Relaxed surfaces of Cr3Mo2O12 (Pbcn)

Miller indices refer to the conventional cell with roughly a = 12.2 Å, b = 8.4 Å, c = 8.4 Å. A slab's termination, or an adsorbate's site, needn't be the most stable one. Unless it was free, the lattice is the bulk crystal's, which may come from another functional.

A (100) slab (12 Cr, 8 Mo and 48 O atoms), relaxed in r2SCAN:
68
Lattice="8.2647 0 0 0 8.3872 0 0 0 27.2924" pbc="T T F"
O 1.194 0.515 7.029
O 5.327 7.87 7.028
O 7.342 2.116 7.679
O 3.207 6.272 7.677
Mo 0.199 1.015 8.299
Mo 4.331 7.371 8.298
O 3.428 0.36 9.108
O 7.559 8.028 9.109
O 2.915 4.033 9.444
O 7.049 4.353 9.446
O 1.27 1.938 9.602
Cr 3.218 2.109 9.626
O 5.12 2.392 9.626
O 0.987 5.996 9.626
Cr 7.35 6.278 9.625
O 5.401 6.447 9.6
Cr 6.214 3.343 10.425
Cr 2.081 5.044 10.424
O 7.28 2.367 11.262
O 3.147 6.018 11.262
O 1.215 4.097 11.439
O 5.348 4.289 11.442
O 2.943 1.952 11.515
Cr 0.92 2.158 11.528
Cr 5.052 6.228 11.528
O 7.075 6.435 11.514
O 0.796 0.229 11.747
O 4.928 8.157 11.745
Mo 3.948 0.885 12.714
Mo 8.08 7.5 12.714
O 0.793 2.316 13.475
O 4.925 6.073 13.474
O 2.924 4.159 13.626
O 7.057 4.23 13.626
O 7.057 0.034 13.667
O 2.924 8.351 13.666
O 4.925 1.878 13.818
O 0.793 6.507 13.818
Mo 8.08 3.309 14.578
Mo 3.948 5.08 14.578
O 4.929 3.964 15.546
O 0.796 4.423 15.548
Cr 5.052 2.035 15.764
O 7.076 2.242 15.778
O 2.943 6.145 15.779
Cr 0.92 6.353 15.765
O 5.348 0.097 15.853
O 1.216 8.292 15.851
O 3.148 1.826 16.03
O 7.28 6.563 16.03
Cr 2.082 0.851 16.868
Cr 6.213 7.537 16.869
O 0.987 1.801 17.666
Cr 7.351 2.085 17.667
O 5.402 2.256 17.691
O 1.269 6.134 17.692
Cr 3.218 6.303 17.667
O 5.119 6.585 17.666
O 7.047 0.16 17.849
O 2.916 8.227 17.847
O 7.561 3.834 18.184
O 3.427 4.553 18.183
Mo 4.331 3.178 18.994
Mo 0.199 5.21 18.995
O 3.209 2.077 19.614
O 7.34 6.309 19.615
O 5.326 3.678 20.263
O 1.194 4.711 20.264

A (101) slab (24 Cr, 16 Mo and 96 O atoms), relaxed in r2SCAN:
136
Lattice="8.3872 0 0 0 14.9335 0 0 0 28.7342" pbc="T T F"
O 1.135 4.367 7.02
O 3.993 11.212 7.3
Cr 2.245 11.196 7.64
O 3.996 6.221 7.842
O 8.303 7.551 7.921
O 2.17 1.827 8.088
O 6.229 1.077 8.181
O 1.5 9.696 8.15
Mo 1.242 3.484 8.442
O 1.701 12.759 8.369
O 6.037 13.051 8.513
Mo 5.086 11.567 8.787
O 8.034 2.922 8.894
O 5.948 4.497 8.96
Cr 0.758 8.337 8.97
Cr 6.189 2.614 9.089
O 6.089 10.163 9.143
Mo 4.953 5.992 9.214
O 4.127 14.912 9.243
O 4.298 2.599 9.345
Cr 3.255 1.346 9.361
O 6.024 7.403 9.433
Cr 6.145 14.725 9.504
O 1.881 7.332 9.646
O 8.091 14.464 9.627
O 1.857 4.498 9.76
Mo 0.811 13.136 9.943
O 3.987 11.807 10.045
O 8.18 8.856 10.194
O 8.304 11.758 10.246
O 6.384 1.46 10.628
Cr 6.289 8.873 10.625
O 2.329 1.345 10.731
O 3.918 5.901 10.683
O 4.352 8.964 10.888
Cr 2.049 6.001 11.025
O 5.942 13.665 11.249
O 0.076 5.931 11.324
O 1.893 13.499 11.402
O 8.377 3.223 11.724
O 4.335 3.245 11.801
O 6.483 10.394 11.872
Mo 7.461 1.875 12.108
O 6.57 7.614 12.15
O 2.222 10.603 12.052
Mo 3.219 9.124 12.235
Cr 2.137 0.359 12.382
O 0.209 0.532 12.369
O 2.244 7.517 12.372
O 4.077 0.137 12.471
Cr 7.498 6.313 12.585
Cr 5.047 13.76 12.629
O 2.255 4.985 12.767
O 4.064 12.47 12.82
O 0.203 12.108 13.032
Cr 2.121 12.275 13.042
Mo 3.32 3.486 13.111
O 6.519 5.062 13.102
O 2.313 2.021 13.344
Mo 7.465 10.753 13.301
O 6.476 2.271 13.536
O 0.004 9.388 13.595
O 4.143 9.351 13.613
O 0.113 6.636 13.837
O 1.975 14.092 13.937
O 6.056 13.87 13.957
Cr 2.053 6.503 14.083
O 3.991 6.573 14.245
O 4.397 3.787 14.489
Cr 6.334 3.857 14.651
O 6.412 11.201 14.797
O 2.331 11.423 14.778
O 8.274 3.724 14.897
O 4.244 1.009 15.121
O 8.383 0.971 15.139
O 1.912 8.088 15.199
O 6.074 8.338 15.39
Mo 0.922 14.54 15.433
O 1.868 5.298 15.632
Mo 5.067 6.873 15.623
Cr 6.266 13.018 15.692
O 8.184 13.185 15.702
O 4.323 12.823 15.914
O 6.132 5.375 15.967
Cr 0.889 4.046 16.149
Cr 3.34 11.533 16.106
O 4.31 10.223 16.264
O 6.143 2.843 16.362
O 8.179 9.827 16.365
Cr 6.25 10 16.352
Mo 5.168 1.236 16.499
O 1.817 2.745 16.584
Mo 0.927 8.484 16.626
O 6.165 14.69 16.683
O 4.053 7.115 16.934
O 1.904 14.899 16.862
O 0.01 7.136 17.01
O 6.494 11.794 17.332
O 8.311 4.428 17.41
O 2.445 11.628 17.485
Cr 6.338 4.359 17.71
O 4.035 1.395 17.847
O 6.058 9.015 18.003
Cr 2.098 1.487 18.11
O 4.469 4.459 18.051
O 2.003 8.899 18.106
O 0.207 1.504 18.54
O 0.083 13.535 18.488
O 4.4 13.486 18.689
Mo 7.577 12.157 18.791
O 6.53 5.862 18.974
O 6.506 3.027 19.089
O 0.296 10.829 19.108
Cr 2.242 10.568 19.23
O 2.363 2.957 19.301
O 4.089 7.761 19.389
Cr 5.132 9.014 19.373
Mo 3.434 4.367 19.52
O 4.26 10.381 19.492
O 2.298 0.197 19.592
Cr 2.198 7.745 19.645
Cr 7.629 2.023 19.764
O 2.439 5.862 19.774
O 0.353 7.438 19.84
Mo 3.301 13.726 19.947
O 2.35 12.242 20.221
Mo 7.145 6.875 20.293
O 6.686 12.534 20.365
O 6.887 0.664 20.584
O 6.217 8.532 20.646
O 2.159 9.283 20.554
O 0.084 2.809 20.813
O 4.391 4.138 20.892
Cr 6.142 14.097 21.094
O 4.394 14.081 21.435
O 7.252 5.993 21.715

A (001) slab (24 Cr, 16 Mo and 96 O atoms), relaxed in r2SCAN with the first 82 atoms held:
136
Lattice="8.3872 0 0 0 12.438 0 0 0 33.2206" pbc="T T F"
O 4.094 0.966 11.599
O 8.288 5.253 11.599
O 6.145 7.178 11.624
O 4.18 9.326 11.621
O 8.374 9.331 11.621
O 1.952 11.479 11.624
Cr 5.071 0 12.478
Cr 0.877 6.219 12.478
O 1.952 0.959 13.332
O 4.18 3.112 13.335
O 8.374 3.107 13.335
O 6.145 5.26 13.332
O 8.288 7.185 13.357
O 4.094 11.472 13.357
O 6.045 0.835 13.533
O 1.851 5.384 13.533
Cr 6.331 7.26 13.62
Cr 2.138 11.397 13.62
O 4.407 7.416 13.747
O 6.475 9.191 13.75
O 2.282 9.466 13.75
O 0.214 11.241 13.747
Mo 0.912 2.148 14.347
Mo 5.106 4.071 14.347
Mo 3.281 8.367 14.742
Mo 7.475 10.29 14.742
O 8.173 1.197 15.341
O 6.106 2.972 15.338
O 1.912 3.247 15.338
O 3.98 5.022 15.341
Cr 6.249 1.041 15.468
Cr 2.056 5.178 15.468
O 6.536 7.054 15.555
O 2.342 11.603 15.555
O 4.293 0.966 15.731
O 0.099 5.253 15.731
O 2.242 7.178 15.756
O 0.013 9.331 15.754
O 4.207 9.326 15.754
O 6.435 11.479 15.756
Cr 3.316 0 16.61
Cr 7.51 6.219 16.61
O 6.435 0.959 17.464
O 0.013 3.107 17.467
O 4.207 3.112 17.467
O 2.242 5.26 17.464
O 0.099 7.185 17.49
O 4.293 11.472 17.49
O 2.342 0.835 17.666
O 6.536 5.384 17.666
Cr 2.056 7.26 17.753
Cr 6.249 11.397 17.753
O 3.98 7.416 17.88
O 1.912 9.191 17.882
O 6.106 9.466 17.882
O 8.173 11.241 17.88
Mo 7.475 2.148 18.479
Mo 3.281 4.071 18.479
Mo 5.106 8.367 18.874
Mo 0.912 10.29 18.874
O 0.214 1.197 19.473
O 2.282 2.972 19.471
O 6.475 3.247 19.471
O 4.407 5.022 19.473
Cr 2.138 1.041 19.6
Cr 6.331 5.178 19.6
O 1.851 7.054 19.687
O 6.045 11.603 19.687
O 4.094 0.966 19.863
O 8.288 5.253 19.863
O 6.145 7.178 19.889
O 4.18 9.326 19.886
O 8.374 9.331 19.886
O 1.952 11.479 19.889
Cr 5.071 0 20.743
Cr 0.877 6.219 20.743
O 1.952 0.959 21.597
O 4.18 3.112 21.599
O 8.374 3.107 21.599
O 6.145 5.26 21.597
O 8.288 7.185 21.622
O 4.094 11.472 21.622
O 6.748 6.701 7.067
Cr 7.296 6.769 8.53
O 0.586 6.881 8.515
O 8.297 2.964 8.785
O 4.291 3.188 8.877
O 6.417 0.854 9.298
O 2.415 5.287 9.269
O 6.803 8.157 9.29
O 6.668 5.506 9.426
O 5.32 10.049 9.446
O 8.195 11.154 9.528
Cr 2.09 7.133 9.553
O 3.994 7.45 9.644
O 1.865 9.115 9.603
Cr 6.358 11.458 9.709
Mo 7.501 2.133 10.012
Mo 3.417 4.028 10.05
Mo 5.131 8.453 10.52
Mo 0.94 10.249 10.596
O 0.327 1.209 10.993
O 2.359 2.867 10.978
O 6.596 3.282 11.038
O 4.507 4.938 11.125
Cr 6.383 5.207 11.29
Cr 2.14 1.082 11.447
O 1.829 7.081 11.398
O 6.119 11.542 11.513
O 1.925 5.323 21.707
O 6.022 0.862 21.823
Cr 6.333 7.301 21.774
Cr 2.189 11.426 21.931
O 0.313 11.157 22.096
O 4.52 7.428 22.228
O 6.553 9.086 22.242
O 2.403 9.501 22.182
Mo 5.134 4.03 22.624
Mo 0.937 2.234 22.7
Mo 3.307 8.352 23.208
Mo 7.61 10.247 23.171
Cr 2.164 5.239 23.511
O 8.188 1.231 23.577
O 6.059 2.896 23.618
Cr 6.283 0.914 23.668
O 4.001 4.935 23.693
O 1.126 3.83 23.775
O 2.474 11.725 23.795
O 2.61 1.938 23.931
O 2.223 7.073 23.923
O 6.609 11.506 23.951
O 0.098 9.407 24.343
O 4.103 9.183 24.436
Cr 3.102 0.55 24.691
O 4.779 0.662 24.706
O 2.555 0.482 26.154

A (010) slab (24 Cr, 16 Mo and 96 O atoms), relaxed in r2SCAN:
136
Lattice="8.2647 0 0 0 12.438 0 0 0 31.7818" pbc="T T F"
O 1.194 3.343 7.254
O 2.938 9.097 7.256
O 7.408 5.11 7.519
O 4.986 7.328 7.516
O 1.241 11.445 7.546
O 2.902 1.005 7.562
Cr 2.069 0.002 8.446
Mo 0.173 4.081 8.375
Mo 3.959 8.357 8.375
O 7.397 2.839 9.24
O 5.002 9.597 9.24
O 0.957 0.846 9.461
O 1.256 5.288 9.47
O 2.876 7.151 9.47
O 3.175 11.586 9.458
O 5.345 0.974 9.701
Cr 7.393 1.019 9.682
O 3.344 3.324 9.727
O 0.789 9.115 9.727
Cr 5.005 11.417 9.681
O 7.052 11.463 9.701
Cr 3.181 5.225 9.814
Cr 0.952 7.213 9.814
O 5.11 5.404 9.897
O 7.287 7.035 9.897
Mo 4.305 2.153 10.704
Mo 8.092 10.284 10.705
Cr 6.199 6.219 10.847
O 7.409 1.199 11.548
O 4.988 11.238 11.548
O 5.329 3.092 11.638
O 7.069 9.344 11.638
O 1.167 3.132 11.682
O 2.947 5.235 11.671
O 1.185 7.204 11.671
O 2.966 9.305 11.682
O 7.07 5.243 11.83
O 5.327 7.195 11.83
O 3.344 1.221 11.883
O 0.789 11.217 11.884
Mo 0.182 2.165 12.628
Mo 3.95 10.273 12.628
Cr 2.066 6.219 12.652
O 1.215 0.965 13.629
O 7.463 3.254 13.648
O 1.007 5.385 13.608
O 3.125 7.053 13.608
O 4.934 9.184 13.648
O 2.917 11.473 13.629
Cr 3.214 1.038 13.803
Cr 7.326 5.179 13.778
Cr 5.071 7.259 13.778
Cr 0.918 11.4 13.804
O 3.342 2.97 13.964
O 5.343 5.256 13.951
O 7.054 7.182 13.951
O 0.79 9.468 13.965
O 5.139 0.83 14.056
O 7.258 11.608 14.056
Cr 6.198 0 15.034
Mo 4.325 4.058 14.979
Mo 8.072 8.38 14.979
O 7.45 5.023 15.7
O 4.948 7.415 15.701
O 2.942 0.967 15.769
O 1.19 11.471 15.77
O 1.195 3.103 15.861
O 5.327 3.103 15.921
O 2.938 9.335 15.861
O 7.07 9.335 15.921
O 7.075 0.967 16.012
O 5.322 11.471 16.012
O 3.317 5.023 16.081
O 0.815 7.415 16.081
Cr 2.066 0 16.748
Mo 0.193 4.058 16.803
Mo 3.939 8.38 16.803
O 1.006 0.83 17.726
O 3.126 11.608 17.726
O 7.474 2.97 17.817
O 1.211 5.256 17.831
O 2.922 7.182 17.831
O 4.923 9.468 17.818
Cr 7.347 1.038 17.978
Cr 3.194 5.179 18.003
Cr 0.939 7.259 18.004
Cr 5.05 11.4 17.978
O 3.33 3.254 18.133
O 0.802 9.184 18.134
O 5.348 0.965 18.153
O 5.14 5.385 18.173
O 7.257 7.053 18.174
O 7.049 11.473 18.153
Cr 6.199 6.219 19.129
Mo 4.315 2.165 19.154
Mo 8.082 10.273 19.154
O 7.476 1.221 19.898
O 4.921 11.217 19.898
O 2.937 5.243 19.951
O 1.195 7.195 19.952
O 1.196 3.094 20.143
O 5.299 3.133 20.1
O 7.079 5.234 20.11
O 5.318 7.203 20.111
O 2.936 9.346 20.144
O 7.098 9.306 20.1
O 3.276 1.2 20.234
O 0.856 11.239 20.234
Cr 2.066 6.219 20.935
Mo 0.172 2.154 21.077
Mo 3.96 10.285 21.078
O 0.978 5.403 21.885
O 3.154 7.034 21.885
Cr 7.313 5.225 21.968
Cr 5.084 7.213 21.968
O 1.213 0.975 22.081
Cr 3.26 1.021 22.1
O 7.476 3.323 22.055
O 4.921 9.114 22.055
Cr 0.872 11.419 22.1
O 2.92 11.464 22.081
O 5.09 0.852 22.324
O 5.389 5.287 22.312
O 7.009 7.15 22.311
O 7.308 11.592 22.321
O 3.262 2.841 22.542
O 0.868 9.599 22.542
Cr 6.196 12.436 23.336
Mo 4.306 4.081 23.407
Mo 8.091 8.357 23.407
O 7.023 0.993 24.236
O 5.362 11.433 24.22
O 3.278 5.11 24.265
O 0.856 7.328 24.263
O 5.327 3.341 24.526
O 7.071 9.095 24.528
